Relaxed point defects in BiInS3 (P21/m)

Each is one defect in a periodic cell, named by the atoms that it adds and removes. Nearby atoms may have rearranged, and its site needn't be the most stable one. Unless it was free, the lattice is the bulk crystal's, which may come from another functional.

Nb in place of one Bi atom (Bi9In10NbS30, charge +2), loosely relaxed in HSE06:
50
Lattice="-6.5329 7.7746 0.0755 6.8868 0 -9.8574 -6.1791 -3.8873 -9.7064" pbc="T T T"
S -3.048 1.009 -18.004
S -6.283 3.202 -17.785
Nb 0.759 -2.904 -16.089
Bi -5.364 0.966 -16.128
S -1.161 -2.904 -14.893
S 2.002 -1.272 -14.879
S -4.58 3.226 -14.78
S -1.073 1.019 -14.722
S -4.404 -0.93 -14.524
Bi -0.1 2.943 -13.207
Bi -0.155 -0.88 -13.131
Bi -6.727 2.856 -13.043
S -2.321 -0.963 -11.254
S 0.912 0.881 -11.284
S -2.362 2.827 -11.27
S 4.224 -0.984 -11.24
S -5.716 1.011 -11.169
S -8.874 2.961 -11.179
S -5.644 -2.891 -11.076
S -5.641 4.832 -11.138
S 0.911 4.931 -11.084
In -1.303 0.936 -9.852
In 5.186 0.984 -9.902
In -1.382 4.744 -9.936
In -7.9 1.065 -9.774
In -7.851 4.885 -9.755
In 2.053 -0.997 -9.738
In -4.486 2.91 -9.696
In 2.071 2.987 -9.67
In -4.428 -1.079 -9.617
In -10.999 2.963 -9.49
S -3.483 0.935 -8.361
S 3.055 0.984 -8.398
S -0.181 2.944 -8.352
S -0.158 -0.955 -8.348
S -3.401 4.842 -8.326
S -6.674 2.859 -8.244
S -9.887 4.831 -8.191
S -6.567 -1.172 -8.068
Bi 0.883 0.947 -6.382
Bi -5.649 0.98 -6.385
Bi -5.591 4.846 -6.294
S -1.456 0.936 -4.982
S -1.475 4.848 -4.973
S -7.931 4.868 -4.905
S -4.664 2.895 -4.765
S -4.685 6.812 -4.741
Bi -0.536 2.904 -3.423
Bi -7.027 6.815 -3.334
S -2.702 2.958 -1.34

Nb in place of one Bi atom (Bi9In10NbS30, charge +1, atomic moments summing to 0.8 μB), loosely relaxed in HSE06:
50
Lattice="-6.5329 7.7746 0.0755 6.8868 0 -9.8574 -6.1791 -3.8873 -9.7064" pbc="T T T"
S -3.066 1.005 -18.018
S -6.304 3.199 -17.861
Nb 0.737 -2.896 -16.107
Bi -5.353 1.018 -16.108
S -1.177 -2.911 -14.835
S 2.036 -1.234 -14.826
S -4.55 3.172 -14.758
S -1.072 0.992 -14.717
S -4.403 -0.91 -14.524
Bi -0.124 2.927 -13.204
Bi -0.119 -0.905 -13.128
Bi -6.685 2.885 -13.066
S 0.92 0.895 -11.284
S -2.383 2.837 -11.27
S -5.612 -2.897 -11.151
S -2.314 -0.964 -11.226
S 4.213 -0.976 -11.244
S -8.885 2.957 -11.174
S -5.708 0.985 -11.143
S -5.628 4.843 -11.136
S 0.903 4.919 -11.104
In 5.226 0.978 -9.906
In -1.38 4.754 -9.936
In -1.3 0.95 -9.844
In -7.903 1.067 -9.771
In 2.055 -0.989 -9.73
In -4.493 2.903 -9.673
In 2.062 2.969 -9.677
In -7.853 4.865 -9.735
In -4.439 -1.059 -9.641
In -11.012 2.966 -9.512
S 3.046 0.981 -8.376
S -0.197 2.901 -8.39
S -0.153 -0.963 -8.338
S -3.479 0.936 -8.337
S -6.692 2.9 -8.267
S -3.396 4.843 -8.321
S -9.925 4.842 -8.197
S -6.592 -1.18 -8.124
Bi 0.894 0.964 -6.407
Bi -5.627 0.911 -6.34
Bi -5.597 4.825 -6.3
S -1.458 0.95 -4.982
S -1.469 4.873 -4.959
S -7.928 4.854 -4.925
S -4.681 2.868 -4.745
S -4.699 6.813 -4.745
Bi -0.53 2.908 -3.421
Bi -7.027 6.824 -3.347
S -2.703 2.946 -1.335

Nb in place of one Bi atom (Bi9In10NbS30, atomic moments summing to 1.7 μB), loosely relaxed in HSE06:
50
Lattice="-6.5329 7.7746 0.0755 6.8868 0 -9.8574 -6.1791 -3.8873 -9.7064" pbc="T T T"
S -3.109 0.973 -18.029
Nb 1.151 -2.871 -16.296
Bi -5.304 1.026 -16.084
S -0.957 -2.92 -14.966
S 2.161 -1.142 -14.792
S -1.068 0.952 -14.763
S -4.479 3.079 -14.644
S -4.393 -0.939 -14.51
Bi -0.103 -1.001 -13.282
Bi -0.156 2.898 -13.192
Bi -6.678 2.963 -13.19
S 0.898 0.919 -11.255
S -5.646 -2.934 -11.173
S -2.334 -0.999 -11.187
S 4.19 -0.979 -11.243
S -2.373 2.872 -11.236
S 0.879 4.879 -11.151
S -5.689 0.962 -11.119
S -5.642 4.837 -11.133
S -8.934 2.961 -11.048
In 5.209 0.981 -9.893
In -1.358 4.802 -9.865
In -1.312 0.958 -9.847
In -4.498 -0.982 -9.667
In 2.02 -0.988 -9.744
In -7.886 1.019 -9.723
In -4.507 2.919 -9.678
In 2.021 2.925 -9.714
In -7.863 4.866 -9.695
In -11.041 2.949 -9.519
S 3.029 0.966 -8.369
S -0.204 2.913 -8.358
S -0.194 -0.977 -8.33
S -3.465 0.989 -8.308
S -3.428 4.859 -8.313
S -6.645 -1.092 -8.184
S -6.712 2.931 -8.24
S -0.157 7.015 -8.204
S -10.12 4.895 -8.097
Bi 0.886 0.975 -6.374
Bi -5.597 0.917 -6.339
Bi -5.616 4.832 -6.265
S -1.469 0.966 -4.966
S -1.47 4.868 -4.993
S -7.947 4.828 -4.922
S -4.692 2.879 -4.723
S -4.714 6.828 -4.705
Bi -0.546 2.941 -3.408
Bi -7.054 6.832 -3.317
S -2.72 2.942 -1.358

Nb in place of one Bi atom (Bi9In10NbS30, charge -1, atomic moments summing to 2.4 μB), loosely relaxed in HSE06:
50
Lattice="-6.5329 7.7746 0.0755 6.8868 0 -9.8574 -6.1791 -3.8873 -9.7064" pbc="T T T"
S -3.101 0.939 -18.05
Nb 1.197 -2.907 -16.349
Bi -5.287 1.071 -16.069
S -0.946 -2.899 -14.912
S -1.081 0.934 -14.785
S 2.137 -1.138 -14.723
S -4.445 3.084 -14.627
S -4.389 -0.928 -14.511
Bi -0.105 -1.026 -13.278
Bi -0.181 2.887 -13.211
Bi -6.66 2.989 -13.187
S -5.646 -2.926 -11.259
S 4.16 -0.978 -11.261
S 0.905 0.977 -11.201
S -2.372 2.91 -11.2
S 0.867 4.865 -11.188
S -2.351 -0.988 -11.15
S -5.678 0.962 -11.111
S -8.92 2.946 -11.069
S -5.653 4.855 -11.098
In 5.219 0.976 -9.935
In -1.321 0.979 -9.825
In -1.339 4.854 -9.827
In -4.488 -0.978 -9.669
In 2.014 -0.976 -9.724
In -7.878 0.998 -9.726
In -4.508 2.925 -9.656
In 2.016 2.898 -9.712
In -7.892 4.857 -9.671
In -11.037 2.922 -9.564
S -0.201 -0.97 -8.307
S -3.459 1.002 -8.282
S 3.049 0.955 -8.341
S -0.203 2.927 -8.328
S -3.434 4.867 -8.291
S -0.146 6.983 -8.296
S -6.638 -1.13 -8.219
S -6.72 2.928 -8.236
S -10.129 4.859 -8.135
Bi 0.895 0.988 -6.381
Bi -5.594 0.848 -6.307
Bi -5.627 4.82 -6.265
S -1.472 0.987 -4.982
S -1.451 4.908 -5.007
S -7.964 4.817 -4.947
S -4.714 2.868 -4.715
S -4.729 6.823 -4.7
Bi -0.539 2.947 -3.41
Bi -7.069 6.842 -3.328
S -2.726 2.94 -1.384

Nb in place of one Bi atom (Bi9In10NbS30, charge -2, atomic moments summing to 1.7 μB), relaxed in HSE06:
50
Lattice="-6.5329 7.7746 0.0755 6.8868 0 -9.8574 -6.1791 -3.8873 -9.7064" pbc="T T T"
S -3.103 0.948 -18.034
Nb 1.202 -2.896 -16.359
Bi -5.293 1.08 -16.076
S -0.912 -2.864 -14.913
S 2.182 -1.137 -14.769
S -1.093 0.914 -14.726
S -4.456 3.098 -14.623
S -4.387 -0.918 -14.526
Bi -0.078 -1.021 -13.239
Bi -0.176 2.871 -13.23
Bi -6.665 2.983 -13.151
S -5.663 -2.982 -11.305
S 4.144 -0.97 -11.25
S -2.306 -1.001 -11.203
S -5.652 1.003 -11.159
S 0.918 0.984 -11.181
S -2.374 2.918 -11.21
S 0.869 4.887 -11.186
S -8.923 2.953 -11.072
S -5.638 4.856 -11.089
In 5.219 0.974 -9.94
In -1.32 0.976 -9.839
In -1.336 4.857 -9.827
In -4.49 -0.979 -9.7
In 2.001 -0.964 -9.699
In -7.857 1.004 -9.73
In 2.012 2.909 -9.696
In -7.888 4.858 -9.667
In -11.045 2.912 -9.568
In -4.502 2.935 -9.649
S -0.222 -0.978 -8.29
S -3.445 1.021 -8.271
S 3.05 0.962 -8.322
S -0.208 2.939 -8.323
S -3.428 4.879 -8.289
S -0.155 6.972 -8.284
S -6.637 -1.176 -8.212
S -6.721 2.931 -8.235
S -10.139 4.837 -8.133
Bi 0.88 1.001 -6.368
Bi -5.585 0.814 -6.339
Bi -5.636 4.806 -6.265
S -1.486 1.025 -4.962
S -7.964 4.728 -5.001
S -1.462 4.9 -4.977
S -4.71 2.826 -4.755
S -4.773 6.85 -4.675
Bi -0.542 2.967 -3.39
Bi -7.108 6.852 -3.321
S -2.728 2.946 -1.387

W in place of one Bi atom (Bi9In10S30W, charge +3), loosely relaxed in r2SCAN+rVV10:
50
Lattice="-6.5329 7.7746 0.0755 6.8868 0 -9.8574 -6.1791 -3.8873 -9.7064" pbc="T T T"
S -3.017 1.014 -17.973
S -6.262 3.245 -17.714
W 0.75 -2.911 -16.069
Bi -5.369 0.927 -16.131
S -1.128 -2.897 -14.954
S 1.985 -1.32 -14.96
S -4.589 3.263 -14.842
S -1.118 1.046 -14.717
S -4.381 -0.931 -14.493
Bi -0.1 2.97 -13.204
Bi -0.214 -0.842 -13.074
Bi -6.776 2.817 -12.994
S -2.323 -0.954 -11.297
S 4.227 -0.978 -11.258
S 0.918 0.867 -11.302
S -2.369 2.818 -11.305
S -5.717 1.012 -11.198
S -8.892 2.982 -11.236
S -5.632 4.832 -11.153
S -5.626 -2.871 -11.057
S 0.927 4.95 -11.059
In -1.392 4.73 -9.962
In 5.185 0.986 -9.892
In -1.301 0.937 -9.848
In -7.919 1.101 -9.804
In -7.841 4.897 -9.773
In 2.065 -0.996 -9.737
In -4.477 2.9 -9.705
In -4.42 -1.106 -9.575
In 2.084 3.001 -9.642
In -11.001 2.967 -9.463
S 3.067 0.985 -8.368
S -0.153 -0.95 -8.348
S -3.481 0.915 -8.348
S -0.189 2.95 -8.343
S -3.386 4.835 -8.314
S -6.668 2.847 -8.25
S -9.837 4.814 -8.177
S -6.552 -1.246 -7.989
Bi 0.894 0.943 -6.378
Bi -5.672 1.021 -6.39
Bi -5.56 4.859 -6.298
S -1.502 0.914 -5.011
S -1.505 4.844 -4.99
S -7.956 4.877 -4.925
S -4.627 2.882 -4.757
S -4.641 6.814 -4.726
Bi -0.576 2.872 -3.434
Bi -7.038 6.813 -3.343
S -2.706 2.962 -1.339

W in place of one Bi atom (Bi9In10S30W, charge +1, atomic moments summing to 1.8 μB), loosely relaxed in r2SCAN+rVV10:
50
Lattice="-6.5329 7.7746 0.0755 6.8868 0 -9.8574 -6.1791 -3.8873 -9.7064" pbc="T T T"
S -3.074 0.956 -18.009
S -6.286 3.177 -17.801
W 1.19 -2.872 -16.297
Bi -5.327 0.975 -16.136
S -0.877 -2.906 -15.066
S 2.157 -1.222 -14.871
S -1.119 0.982 -14.77
S -4.464 3.152 -14.755
S -4.369 -0.941 -14.493
Bi -0.151 -0.969 -13.273
Bi -0.158 2.921 -13.194
Bi -6.683 2.97 -13.22
S 0.9 0.906 -11.273
S -2.405 2.825 -11.297
S -2.358 -1.012 -11.209
S 4.201 -0.971 -11.242
S -5.616 4.842 -11.158
S -5.658 -2.912 -11.116
S -5.701 0.968 -11.114
S -8.962 3.025 -11.086
S 0.879 4.895 -11.128
In -1.32 0.94 -9.858
In -1.403 4.741 -9.93
In 5.205 0.977 -9.846
In -7.93 1.084 -9.792
In 2.024 -0.997 -9.739
In -4.51 2.908 -9.677
In 2.027 2.921 -9.712
In -7.828 4.878 -9.713
In -4.505 -1.002 -9.628
In -11.039 2.955 -9.477
S 3.038 0.961 -8.354
S -0.212 2.928 -8.356
S -0.21 -0.987 -8.325
S -3.46 0.978 -8.295
S -3.41 4.847 -8.302
S -6.725 2.905 -8.226
S -6.601 -1.16 -8.056
S -10.139 4.874 -7.99
Bi -5.636 0.961 -6.354
Bi 0.895 0.964 -6.352
Bi -5.574 4.849 -6.258
S -1.501 0.957 -4.975
S -1.489 4.87 -5.016
S -7.956 4.857 -4.934
S -4.658 2.879 -4.711
S -4.668 6.83 -4.682
Bi -0.569 2.931 -3.401
Bi -7.069 6.828 -3.304
S -2.709 2.937 -1.349

W in place of one Bi atom (Bi9In10S30W, charge -1, atomic moments summing to 1.8 μB), loosely relaxed in r2SCAN+rVV10:
50
Lattice="-6.5329 7.7746 0.0755 6.8868 0 -9.8574 -6.1791 -3.8873 -9.7064" pbc="T T T"
S -3.09 0.945 -18.014
S -6.331 3.149 -17.864
W 1.205 -2.877 -16.389
Bi -5.315 1.049 -16.102
S -0.843 -2.869 -15.059
S 2.195 -1.232 -14.86
S -1.091 0.918 -14.772
S -4.471 3.168 -14.708
S -4.366 -0.916 -14.489
Bi -0.094 -1.034 -13.267
Bi -0.188 2.885 -13.237
Bi -6.675 2.978 -13.168
S -5.69 -2.984 -11.279
S -2.412 2.862 -11.286
S -2.308 -1.014 -11.233
S 4.165 -0.959 -11.242
S -5.683 1 -11.155
S 0.925 0.961 -11.213
S 0.853 4.894 -11.155
S -8.964 3.002 -11.065
S -5.613 4.839 -11.096
In -1.325 0.957 -9.861
In 5.226 0.985 -9.889
In -1.395 4.775 -9.902
In -7.896 1.059 -9.756
In -4.497 -0.976 -9.668
In 2.016 -0.97 -9.702
In 2.017 2.907 -9.699
In -7.854 4.871 -9.685
In -4.497 2.921 -9.649
In -11.068 2.943 -9.516
S -0.22 -0.986 -8.29
S 3.042 0.966 -8.308
S -0.214 2.93 -8.339
S -3.402 4.874 -8.281
S -3.411 1.057 -8.246
S -6.717 2.918 -8.217
S -6.61 -1.194 -8.101
S -10.194 4.84 -8.003
Bi 0.895 0.995 -6.351
Bi -5.554 0.867 -6.345
Bi -5.585 4.819 -6.235
S -1.519 1.001 -4.986
S -7.962 4.756 -5.025
S -1.495 4.899 -5.006
S -4.666 2.845 -4.685
S -4.723 6.844 -4.644
Bi -0.568 2.948 -3.399
Bi -7.123 6.843 -3.315
S -2.718 2.951 -1.365

W in place of one Bi atom (Bi9In10S30W, charge -3), loosely relaxed in r2SCAN+rVV10:
50
Lattice="-6.5329 7.7746 0.0755 6.8868 0 -9.8574 -6.1791 -3.8873 -9.7064" pbc="T T T"
S -3.034 0.865 -18.01
S -6.301 3.209 -17.886
W 1.235 -2.932 -16.402
Bi -5.232 1.167 -16.074
S -0.773 -2.911 -15.006
S 2.213 -1.308 -14.845
S -1.071 0.833 -14.835
S -4.364 3.205 -14.71
S -4.367 -0.926 -14.491
Bi -0.079 -1.043 -13.243
Bi -0.235 2.889 -13.222
Bi -6.607 2.958 -13.08
S -5.63 -2.926 -11.448
S 4.125 -0.979 -11.259
S -2.275 -0.986 -11.226
S -5.632 0.987 -11.152
S 0.938 0.994 -11.166
S -2.398 2.932 -11.173
S 0.83 4.809 -11.25
S -8.87 2.99 -11.131
S -5.597 4.862 -11.021
In 5.275 0.994 -9.96
In -7.861 1.017 -9.751
In -1.313 0.994 -9.823
In -1.325 4.891 -9.79
In -4.477 -1.01 -9.662
In 2.026 -0.957 -9.651
In 2.038 2.896 -9.686
In -7.865 4.865 -9.661
In -11.04 2.914 -9.581
In -4.481 2.922 -9.586
S -0.241 -0.968 -8.257
S -0.191 2.954 -8.288
S -3.386 1.05 -8.214
S 3.027 0.954 -8.245
S -6.714 2.888 -8.194
S -3.417 4.881 -8.197
S -6.591 -1.263 -8.094
S -10.231 4.809 -7.956
Bi 0.896 1.023 -6.392
Bi -5.536 0.773 -6.307
Bi -5.614 4.819 -6.246
S -1.577 1.01 -4.983
S -7.998 4.755 -5.007
S -1.423 4.995 -5.014
S -4.749 6.832 -4.672
S -4.734 2.876 -4.648
Bi -0.554 2.921 -3.409
Bi -7.128 6.871 -3.325
S -2.736 2.974 -1.413

W in place of one Bi atom (Bi9In10S30W, charge -2, atomic moments summing to 1.1 μB), loosely relaxed in r2SCAN+rVV10:
50
Lattice="-6.5329 7.7746 0.0755 6.8868 0 -9.8574 -6.1791 -3.8873 -9.7064" pbc="T T T"
S -3.099 0.947 -18.005
S -6.327 3.193 -17.864
W 1.196 -2.86 -16.364
Bi -5.29 1.105 -16.103
S -0.851 -2.873 -15.034
S 2.233 -1.279 -14.797
S -1.053 0.885 -14.793
S -4.467 3.167 -14.685
S -4.377 -0.941 -14.503
Bi -0.187 2.889 -13.251
Bi -0.092 -1.045 -13.249
Bi -6.675 2.967 -13.138
S -5.624 -2.996 -11.355
S 4.116 -1.005 -11.273
S -2.42 2.867 -11.251
S -2.286 -1.023 -11.243
S -5.66 1.006 -11.175
S 0.939 0.967 -11.219
S 0.865 4.885 -11.177
S -5.609 4.839 -11.076
S -8.944 2.981 -11.044
In -1.308 0.954 -9.863
In 5.237 0.987 -9.941
In -1.375 4.795 -9.904
In -4.498 -0.982 -9.682
In 2.012 -0.964 -9.687
In -7.868 1.017 -9.725
In 2.011 2.913 -9.693
In -7.853 4.853 -9.663
In -4.51 2.907 -9.626
In -11.076 2.937 -9.521
S -0.238 -1 -8.287
S 3.009 0.97 -8.271
S -0.233 2.94 -8.342
S -3.384 4.869 -8.283
S -3.384 1.045 -8.25
S -6.714 2.891 -8.184
S -6.613 -1.226 -8.104
S -10.21 4.836 -7.996
Bi 0.884 1.001 -6.384
Bi -5.484 0.791 -6.292
Bi -5.586 4.816 -6.245
S -7.971 4.752 -5.045
S -1.484 4.912 -4.996
S -1.58 1.005 -4.946
S -4.73 6.858 -4.678
S -4.674 2.902 -4.636
Bi -0.566 2.937 -3.397
Bi -7.124 6.867 -3.313
S -2.759 2.992 -1.398

W in place of one Bi atom (Bi9In10S30W, atomic moments summing to 2.6 μB), relaxed in r2SCAN+rVV10:
50
Lattice="-6.5329 7.7746 0.0755 6.8868 0 -9.8574 -6.1791 -3.8873 -9.7064" pbc="T T T"
S -3.083 0.943 -18.021
S -6.312 3.15 -17.859
W 1.2 -2.893 -16.37
Bi -5.295 1.013 -16.114
S -0.892 -2.893 -15.054
S 2.137 -1.213 -14.808
S -1.103 0.962 -14.793
S -4.453 3.16 -14.734
S -4.36 -0.926 -14.483
Bi -0.123 -1.013 -13.299
Bi -0.183 2.901 -13.21
Bi -6.683 2.991 -13.237
S -2.408 2.847 -11.275
S -5.657 -2.913 -11.194
S -2.377 -1.015 -11.165
S 4.188 -0.968 -11.241
S 0.912 0.948 -11.242
S -5.694 0.967 -11.108
S -8.958 3.005 -11.08
S -5.618 4.849 -11.135
S 0.866 4.89 -11.144
In -1.319 0.949 -9.85
In 5.221 0.98 -9.87
In -1.39 4.767 -9.9
In -7.913 1.066 -9.766
In 2.02 -0.982 -9.728
In -4.514 2.91 -9.665
In 2.018 2.904 -9.713
In -7.833 4.868 -9.7
In -4.503 -0.997 -9.639
In -11.052 2.948 -9.504
S -0.204 -0.987 -8.303
S -3.449 0.989 -8.279
S 3.04 0.96 -8.331
S -0.216 2.922 -8.341
S -3.418 4.854 -8.295
S -6.729 2.927 -8.221
S -6.62 -1.152 -8.113
S -10.161 4.862 -8.01
Bi 0.907 0.983 -6.359
Bi -5.58 0.906 -6.334
Bi -5.578 4.829 -6.246
S -1.502 0.972 -4.977
S -7.96 4.84 -4.956
S -1.485 4.887 -5.028
S -4.664 2.864 -4.682
S -4.682 6.834 -4.671
Bi -0.566 2.941 -3.403
Bi -7.076 6.832 -3.313
S -2.71 2.94 -1.358

W in place of one Bi atom (Bi9In10S30W, charge +2, atomic moments summing to 0.9 μB), loosely relaxed in r2SCAN+rVV10:
50
Lattice="-6.5329 7.7746 0.0755 6.8868 0 -9.8574 -6.1791 -3.8873 -9.7064" pbc="T T T"
S -3.032 1.014 -17.977
S -6.272 3.256 -17.766
W 0.688 -2.896 -16.083
Bi -5.365 0.985 -16.111
S -1.171 -2.905 -14.908
S 1.992 -1.319 -14.913
S -4.584 3.257 -14.84
S -1.114 1.024 -14.718
S -4.372 -0.912 -14.489
Bi -0.112 2.956 -13.213
Bi -0.186 -0.865 -13.081
Bi -6.74 2.84 -13.015
S -2.315 -0.952 -11.278
S 4.232 -0.973 -11.257
S 0.926 0.878 -11.303
S -2.39 2.818 -11.318
S -5.714 0.993 -11.167
S -8.893 2.979 -11.244
S -5.628 4.839 -11.151
S -5.599 -2.878 -11.107
S 0.921 4.946 -11.07
In -1.396 4.721 -9.969
In 5.217 0.978 -9.882
In -1.299 0.947 -9.846
In -7.925 1.112 -9.801
In -7.844 4.881 -9.757
In 2.067 -0.99 -9.735
In -4.48 2.896 -9.686
In -4.418 -1.086 -9.597
In 2.076 2.99 -9.646
In -11.001 2.976 -9.472
S 3.049 0.984 -8.356
S -0.204 2.908 -8.382
S -0.147 -0.957 -8.343
S -3.474 0.923 -8.325
S -6.681 2.88 -8.273
S -3.379 4.839 -8.308
S -9.858 4.83 -8.176
S -6.559 -1.256 -8.025
Bi 0.904 0.961 -6.387
Bi -5.643 0.957 -6.35
Bi -5.565 4.837 -6.296
S -1.504 0.927 -5.001
S -1.509 4.861 -4.976
S -7.956 4.87 -4.941
S -4.627 2.87 -4.733
S -4.641 6.812 -4.736
Bi -0.56 2.884 -3.43
Bi -7.028 6.815 -3.354
S -2.698 2.953 -1.327

W in place of one Bi atom (Bi9In10S30W, charge +3), loosely relaxed in HSE06:
50
Lattice="-6.5329 7.7746 0.0755 6.8868 0 -9.8574 -6.1791 -3.8873 -9.7064" pbc="T T T"
S -3.022 1.039 -17.98
S -6.253 3.274 -17.709
Bi -5.409 0.949 -16.137
W 0.73 -2.913 -16.044
S -1.129 -2.906 -14.953
S 1.958 -1.335 -14.958
S -4.61 3.257 -14.858
S -1.081 1.054 -14.69
S -4.424 -0.928 -14.535
Bi -0.074 2.963 -13.198
Bi -0.208 -0.839 -13.052
Bi -6.754 2.814 -12.976
S -2.313 -0.941 -11.293
S 0.911 0.84 -11.317
S -2.358 2.805 -11.286
S 4.244 -0.974 -11.225
S -5.733 1.038 -11.209
S -8.877 2.988 -11.25
S -5.633 4.822 -11.135
S -5.628 -2.86 -11.029
S 0.924 4.958 -11.035
In -1.398 4.716 -9.973
In 5.183 0.997 -9.881
In -1.297 0.935 -9.848
In -7.937 1.12 -9.823
In -7.83 4.906 -9.801
In 2.062 -0.999 -9.734
In -4.476 2.9 -9.705
In 2.099 3.035 -9.622
In -4.409 -1.139 -9.548
In -11.009 2.972 -9.454
S -0.154 -0.942 -8.363
S -3.501 0.902 -8.382
S 3.042 0.992 -8.398
S -0.178 2.95 -8.356
S -6.659 2.814 -8.256
S -3.394 4.832 -8.333
S -9.793 4.795 -8.206
S -6.535 -1.273 -7.964
Bi 0.871 0.937 -6.398
Bi -5.695 0.995 -6.406
Bi -5.59 4.866 -6.317
S -1.465 0.914 -4.982
S -1.482 4.834 -4.961
S -7.923 4.876 -4.889
S -4.675 2.897 -4.801
S -4.675 6.807 -4.764
Bi -0.545 2.88 -3.433
Bi -7.013 6.813 -3.336
S -2.699 2.969 -1.316

W in place of one Bi atom (Bi9In10S30W, charge +2, atomic moments summing to 0.9 μB), loosely relaxed in HSE06:
50
Lattice="-6.5329 7.7746 0.0755 6.8868 0 -9.8574 -6.1791 -3.8873 -9.7064" pbc="T T T"
S -3.041 1.038 -17.991
S -6.27 3.284 -17.758
W 0.656 -2.898 -16.071
Bi -5.39 1.012 -16.116
S -1.176 -2.913 -14.909
S 1.963 -1.324 -14.914
S -4.612 3.257 -14.852
S -1.072 1.025 -14.685
S -4.419 -0.901 -14.527
Bi -0.09 2.949 -13.201
Bi -0.163 -0.868 -13.059
Bi -6.714 2.844 -12.993
S -2.302 -0.95 -11.258
S 0.923 0.853 -11.321
S -2.384 2.803 -11.295
S 4.237 -0.972 -11.223
S -5.727 1.015 -11.176
S -8.883 2.989 -11.246
S -5.603 -2.869 -11.088
S -5.62 4.838 -11.142
S 0.919 4.953 -11.052
In -1.399 4.708 -9.984
In 5.214 0.984 -9.876
In -1.289 0.941 -9.844
In -7.937 1.13 -9.815
In -7.825 4.879 -9.77
In 2.061 -0.995 -9.728
In -4.484 2.899 -9.684
In -4.408 -1.111 -9.589
In 2.086 3.018 -9.632
In -11.008 2.982 -9.474
S -3.494 0.909 -8.361
S 3.031 0.989 -8.387
S -0.195 2.9 -8.404
S -0.143 -0.956 -8.344
S -6.676 2.869 -8.287
S -3.379 4.835 -8.333
S -9.833 4.816 -8.208
S -6.552 -1.277 -8.003
Bi -5.661 0.922 -6.359
Bi 0.882 0.959 -6.414
Bi -5.587 4.834 -6.318
S -1.46 0.928 -4.976
S -7.912 4.87 -4.911
S -1.474 4.863 -4.942
S -4.676 2.87 -4.768
S -4.687 6.81 -4.769
Bi -0.534 2.89 -3.423
Bi -7.008 6.819 -3.343
S -2.694 2.96 -1.298

W in place of one Bi atom (Bi9In10S30W, charge +1, atomic moments summing to 1.9 μB), loosely relaxed in HSE06:
50
Lattice="-6.5329 7.7746 0.0755 6.8868 0 -9.8574 -6.1791 -3.8873 -9.7064" pbc="T T T"
S -3.082 0.957 -18.026
S -6.274 3.2 -17.78
W 1.196 -2.876 -16.319
Bi -5.355 0.964 -16.167
S -0.859 -2.9 -15.027
S 2.105 -1.202 -14.872
S -1.077 0.987 -14.753
S -4.486 3.147 -14.787
S -4.405 -0.938 -14.528
Bi -0.116 -0.971 -13.286
Bi -0.124 2.908 -13.188
Bi -6.655 2.992 -13.249
S 0.897 0.912 -11.256
S -2.396 2.8 -11.286
S -2.375 -1.013 -11.171
S 4.218 -0.977 -11.23
S -5.624 4.833 -11.154
S -5.675 -2.903 -11.079
S -5.717 0.954 -11.08
S -8.972 3.044 -11.063
S 0.869 4.895 -11.105
In -1.417 4.715 -9.956
In -1.319 0.923 -9.858
In 2.025 -0.998 -9.752
In 5.191 0.975 -9.848
In -7.95 1.102 -9.816
In -4.518 2.903 -9.686
In 2.03 2.924 -9.713
In -7.824 4.892 -9.726
In -4.495 -1.001 -9.604
In -11.038 2.963 -9.458
S 3.034 0.957 -8.378
S -0.205 2.928 -8.366
S -0.196 -0.991 -8.336
S -3.468 0.988 -8.298
S -3.42 4.843 -8.339
S -6.726 2.908 -8.237
S -6.591 -1.176 -8.035
S -10.157 4.879 -7.979
Bi -5.655 0.965 -6.395
Bi 0.875 0.957 -6.36
Bi -5.602 4.845 -6.269
S -1.449 4.867 -5.002
S -1.452 0.952 -4.941
S -7.914 4.86 -4.895
S -4.693 2.88 -4.747
S -4.696 6.826 -4.715
Bi -0.535 2.942 -3.389
Bi -7.033 6.827 -3.282
S -2.701 2.939 -1.334

W in place of one Bi atom (Bi9In10S30W, atomic moments summing to 2.7 μB), loosely relaxed in HSE06:
50
Lattice="-6.5329 7.7746 0.0755 6.8868 0 -9.8574 -6.1791 -3.8873 -9.7064" pbc="T T T"
S -3.094 0.945 -18.039
S -6.306 3.169 -17.863
W 1.196 -2.895 -16.368
Bi -5.313 1.013 -16.126
S -0.883 -2.893 -15.023
S 2.112 -1.188 -14.82
S -1.071 0.96 -14.779
S -4.469 3.14 -14.745
S -4.39 -0.927 -14.514
Bi -0.09 -1.01 -13.311
Bi -6.646 2.998 -13.255
Bi -0.153 2.887 -13.205
S -2.397 2.839 -11.258
S -5.658 -2.911 -11.172
S 4.197 -0.974 -11.23
S 0.904 0.945 -11.224
S -2.376 -1.013 -11.137
S -5.706 0.956 -11.083
S -8.96 3.01 -11.062
S -5.629 4.847 -11.135
S 0.867 4.887 -11.135
In 5.214 0.979 -9.872
In -1.39 4.758 -9.909
In -1.321 0.945 -9.843
In -7.926 1.071 -9.772
In 2.023 -0.986 -9.734
In -4.52 2.911 -9.671
In 2.014 2.902 -9.712
In -7.836 4.873 -9.703
In -4.495 -0.993 -9.627
In -11.051 2.949 -9.497
S -0.218 2.917 -8.351
S -0.195 -0.984 -8.314
S -3.464 0.997 -8.286
S 3.034 0.955 -8.347
S -3.422 4.849 -8.319
S -6.732 2.935 -8.237
S -6.614 -1.166 -8.11
S -10.179 4.867 -8.021
Bi 0.884 0.978 -6.364
Bi -5.6 0.904 -6.35
Bi -5.609 4.83 -6.254
S -1.467 0.974 -4.951
S -1.45 4.889 -5.012
S -7.936 4.84 -4.92
S -4.69 2.863 -4.719
S -4.708 6.834 -4.701
Bi -0.537 2.947 -3.396
Bi -7.044 6.84 -3.302
S -2.71 2.942 -1.345
